Relaxed structures: I4/m Nb4N5(001) on C2/m Nb2Se(001)

2 cells of Nb4N5(001) on 4 of Nb2Se(001), with [100] along [010]; the film is strained by +1.9% and −0.2% in the plane and −0.2% along its normal. The learned potential PET-MAD placed the film on the substrate, for up to three pairs of terminations. DFT then relaxed up to 6 Å on each side of the interface, with the rest of the substrate held and the rest of the film rigid, and the same atoms of each slab alone.

The interface (60 N, 112 Nb and 32 Se atoms), relaxed in r2SCAN+rVV10:
204
Lattice="-6.8528 0 0 0 -13.9953 0 0 0 43.2" pbc="T T F"
Se -3.431 -12.761 6.939
Se -0.004 -12.761 6.939
Se -5.144 -5.763 6.939
Se -1.717 -5.763 6.939
Nb -5.144 -10.77 7.159
Nb -1.718 -10.77 7.159
Nb -3.431 -3.773 7.159
Nb -0.004 -3.773 7.159
Se -3.43 -8.759 7.331
Se -0.004 -8.759 7.331
Se -5.143 -1.762 7.331
Se -1.717 -1.762 7.331
Nb -5.142 -13.51 8.981
Nb -1.715 -13.51 8.981
Nb -3.429 -6.512 8.981
Nb -0.002 -6.512 8.981
Nb -3.43 -11.076 9.202
Nb -0.004 -11.076 9.202
Nb -5.143 -4.078 9.202
Nb -1.717 -4.078 9.202
Nb -5.144 -8.776 9.39
Nb -1.717 -8.776 9.39
Nb -3.431 -1.779 9.39
Nb -0.004 -1.779 9.39
Nb -3.426 -13.385 11.307
Nb 0 -13.385 11.307
Nb -5.14 -6.387 11.307
Nb -1.713 -6.387 11.307
Nb -5.14 -11.154 11.499
Nb -1.713 -11.154 11.499
Nb -3.426 -4.156 11.499
Nb 0 -4.156 11.499
Nb -3.426 -8.759 11.712
Nb 0 -8.759 11.712
Nb -5.14 -1.761 11.712
Nb -1.713 -1.761 11.712
Se -5.14 -13.425 13.297
Se -1.713 -13.425 13.297
Se -3.426 -6.427 13.297
Se 0 -6.427 13.297
Se -5.14 -9.424 13.702
Se -1.713 -9.424 13.702
Se -3.426 -2.426 13.702
Se 0 -2.426 13.702
Nb -3.426 -11.425 13.862
Nb 0 -11.425 13.862
Nb -5.14 -4.427 13.862
Nb -1.713 -4.427 13.862
Nb -5.14 -10.387 16.149
Nb -1.713 -10.387 16.149
Nb -3.426 -3.39 16.149
Nb 0 -3.39 16.149
Se -3.426 -12.389 16.309
Se 0 -12.389 16.309
Se -5.14 -5.391 16.309
Se -1.713 -5.391 16.309
Se -3.426 -8.388 16.714
Se 0 -8.388 16.714
Se -5.14 -1.39 16.714
Se -1.713 -1.39 16.714
Nb -5.14 -13.053 18.299
Nb -1.713 -13.053 18.299
Nb -3.426 -6.056 18.299
Nb 0 -6.056 18.299
Nb -3.426 -10.659 18.512
Nb 0 -10.659 18.512
Nb -5.14 -3.661 18.512
Nb -1.713 -3.661 18.512
Nb -5.147 -8.423 18.703
Nb -1.721 -8.421 18.704
Nb -6.846 -1.407 18.689
Nb -3.424 -1.415 18.7
Nb -6.849 -12.949 20.6
Nb -3.364 -12.936 20.62
Nb -5.19 -5.971 20.624
Nb -1.752 -5.967 20.632
Nb -5.168 -10.79 20.796
Nb -1.717 -10.736 20.842
Nb -6.845 -3.757 20.765
Nb -3.422 -3.771 20.793
Nb -1.648 -1.347 20.934
Nb -3.471 -8.35 20.97
Nb -0.074 -8.33 20.96
Nb -5.115 -1.394 20.962
Se -5.107 -13.133 22.511
Se -3.535 -6.077 22.62
Se -0.036 -5.891 22.623
Se -1.617 -12.914 22.679
Se -5.246 -9.056 22.866
Se -1.837 -9.068 22.879
Se -0.008 -2.171 22.914
Se -3.301 -1.959 22.853
Nb -1.949 -4.143 23.405
Nb -4.91 -3.917 23.379
Nb -3.53 -11.109 23.528
Nb -6.165 -11.36 24.012
N -6.336 -13.063 25.425
N -2.365 -11.705 25.421
N -4.824 -10.416 25.389
N -2.107 -4.75 25.404
N -4.894 -3.355 25.435
N -3.455 -7.57 25.472
N -6.186 -6.246 25.515
Nb -4.189 -5.667 25.503
Nb -2.833 -2.472 25.475
N -3.545 -0.549 25.492
Nb -1.499 -13.695 25.629
Nb -2.677 -9.412 25.577
N -0.664 -8.952 25.557
Nb -5.559 -8.345 25.645
Nb -1.334 -6.811 25.647
N -0.837 -1.806 25.58
Nb -5.694 -1.289 25.627
Nb -4.261 -12.726 25.697
N -1.44 -13.874 27.635
Nb -2.072 -11.74 27.623
N -5.603 -8.189 27.65
N -1.376 -6.89 27.614
Nb -6.202 -5.949 27.642
N -4.152 -5.369 27.602
Nb -2.07 -4.77 27.6
N -0.08 -4.047 27.638
Nb -4.941 -3.306 27.575
N -2.863 -2.715 27.615
N -5.633 -1.187 27.604
Nb -6.27 -12.996 27.669
N -4.179 -12.383 27.705
N -0.073 -11.048 27.674
Nb -4.944 -10.309 27.661
N -2.861 -9.675 27.65
Nb -0.764 -9.124 27.701
Nb -0.808 -2.15 27.658
Nb -1.536 -13.787 29.702
Nb -2.819 -9.462 29.749
Nb -5.479 -8.268 29.717
N -3.503 -7.515 29.748
Nb -1.518 -6.784 29.694
Nb -4.214 -5.567 29.742
Nb -5.541 -1.288 29.685
N -6.294 -13.175 29.818
Nb -4.213 -12.608 29.772
N -2.228 -11.711 29.79
N -4.819 -10.356 29.796
N -0.736 -8.878 29.821
N -6.28 -6.185 29.801
N -2.206 -4.695 29.775
N -4.818 -3.362 29.77
Nb -2.813 -2.472 29.754
N -0.752 -1.883 29.796
N -3.53 -0.549 29.755
N -1.399 -13.869 31.891
Nb -6.229 -13.009 31.917
N -4.177 -12.339 31.893
Nb -2.047 -11.775 31.894
N -0.095 -11.034 31.89
Nb -5.002 -10.287 31.898
N -2.861 -9.72 31.894
Nb -0.798 -9.047 31.913
N -5.63 -8.185 31.89
N -1.399 -6.871 31.891
Nb -6.229 -6.011 31.917
N -4.177 -5.341 31.893
Nb -2.047 -4.778 31.894
N -0.095 -4.036 31.89
Nb -5.002 -3.29 31.898
N -2.861 -2.722 31.894
Nb -0.798 -2.049 31.913
N -5.63 -1.187 31.89
Nb -1.577 -13.831 34.03
Nb -4.181 -12.567 34.029
Nb -2.855 -9.488 34.032
N -0.756 -8.918 34.048
Nb -5.472 -8.23 34.025
N -3.522 -7.535 34.002
Nb -1.577 -6.834 34.03
Nb -4.181 -5.569 34.029
Nb -2.855 -2.49 34.032
N -0.756 -1.92 34.048
Nb -5.472 -1.233 34.025
N -3.522 -0.537 34.002
N -6.285 -13.137 34.052
N -2.142 -11.694 34.051
N -4.896 -10.364 34.051
N -6.285 -6.14 34.052
N -2.142 -4.696 34.051
N -4.896 -3.366 34.051
Nb -6.149 -13.178 36.01
Nb -2.094 -11.804 36.003
Nb -4.954 -10.257 36.002
Nb -0.888 -8.882 36.01
Nb -6.149 -6.181 36.01
Nb -2.094 -4.806 36.003
Nb -4.954 -3.259 36.002
Nb -0.888 -1.884 36.01
N -1.369 -13.819 36.214
N -4.213 -12.299 36.192
N -2.83 -9.763 36.189
N -5.668 -8.242 36.21
N -1.369 -6.821 36.214
N -4.213 -5.301 36.192
N -2.83 -2.765 36.189
N -5.668 -1.245 36.21
N -0.092 -11.031 36.316
N -0.092 -4.033 36.316

The strained slab of I4/m Nb4N5(001) alone (60 N and 48 Nb atoms), relaxed in r2SCAN+rVV10:
108
Lattice="-6.8528 0 0 0 -13.9953 0 0 0 24" pbc="T T F"
N -3.545 -7.528 6.451
N -3.545 -0.53 6.451
N -6.305 -13.271 6.644
N -2.265 -11.685 6.635
N -4.826 -10.37 6.633
N -0.784 -8.782 6.644
N -6.305 -6.273 6.644
N -2.265 -4.688 6.635
N -4.826 -3.372 6.633
N -0.784 -1.784 6.644
Nb -1.577 -13.756 6.811
Nb -4.325 -12.413 6.805
Nb -2.767 -9.639 6.806
Nb -5.512 -8.3 6.811
Nb -1.577 -6.758 6.811
Nb -4.325 -5.415 6.805
Nb -2.767 -2.641 6.806
Nb -5.512 -1.302 6.811
N -1.487 -13.87 8.777
Nb -6.288 -12.985 8.79
N -4.205 -12.377 8.783
Nb -2.035 -11.745 8.813
N -0.118 -11.027 8.813
Nb -5.053 -10.308 8.812
N -2.885 -9.677 8.784
Nb -0.803 -9.068 8.79
N -5.603 -8.184 8.778
N -1.487 -6.872 8.777
Nb -6.288 -5.988 8.79
N -4.205 -5.379 8.783
Nb -2.035 -4.747 8.813
N -0.118 -4.029 8.813
Nb -5.053 -3.311 8.812
N -2.885 -2.679 8.784
Nb -0.803 -2.07 8.79
N -5.603 -1.186 8.778
Nb -1.572 -13.795 10.872
Nb -4.255 -12.571 10.883
Nb -2.837 -9.482 10.887
Nb -5.518 -8.259 10.874
N -3.545 -7.527 10.917
Nb -1.572 -6.797 10.872
Nb -4.255 -5.574 10.883
Nb -2.837 -2.484 10.887
Nb -5.518 -1.262 10.874
N -3.545 -0.53 10.917
N -6.314 -13.197 10.962
N -2.244 -11.7 10.958
N -4.847 -10.354 10.959
N -0.776 -8.858 10.962
N -6.314 -6.199 10.962
N -2.244 -4.702 10.958
N -4.847 -3.356 10.959
N -0.776 -1.86 10.962
N -1.426 -13.867 13.046
N -4.204 -12.337 13.049
Nb -2.074 -11.774 13.05
N -0.122 -11.032 13.046
N -2.889 -9.718 13.049
N -5.657 -8.183 13.045
N -1.426 -6.869 13.046
N -4.204 -5.34 13.049
Nb -2.074 -4.776 13.05
N -0.122 -4.035 13.046
N -2.889 -2.721 13.049
N -5.657 -1.185 13.045
Nb -6.256 -13.007 13.072
Nb -5.029 -10.286 13.054
Nb -0.825 -9.045 13.068
Nb -6.256 -6.009 13.072
Nb -5.029 -3.288 13.054
Nb -0.825 -2.047 13.068
Nb -1.605 -13.829 15.186
N -6.312 -13.135 15.207
Nb -4.207 -12.565 15.185
N -2.169 -11.692 15.207
N -4.923 -10.362 15.206
Nb -2.882 -9.486 15.188
N -0.783 -8.916 15.204
Nb -5.499 -8.228 15.18
N -3.549 -7.533 15.158
Nb -1.605 -6.832 15.186
N -6.312 -6.138 15.207
Nb -4.207 -5.568 15.185
N -2.169 -4.695 15.207
N -4.923 -3.364 15.206
Nb -2.882 -2.488 15.188
N -0.783 -1.918 15.204
Nb -5.499 -1.231 15.18
N -3.549 -0.535 15.158
Nb -6.176 -13.176 17.165
Nb -2.121 -11.802 17.159
Nb -4.981 -10.255 17.158
Nb -0.915 -8.88 17.166
Nb -6.176 -6.179 17.165
Nb -2.121 -4.805 17.159
Nb -4.981 -3.257 17.158
Nb -0.915 -1.882 17.166
N -4.24 -12.297 17.348
N -2.857 -9.761 17.345
N -4.24 -5.3 17.348
N -2.857 -2.763 17.345
N -1.397 -13.817 17.37
N -5.695 -8.241 17.366
N -1.397 -6.819 17.37
N -5.695 -1.243 17.366
N -0.119 -11.029 17.471
N -0.119 -4.032 17.471
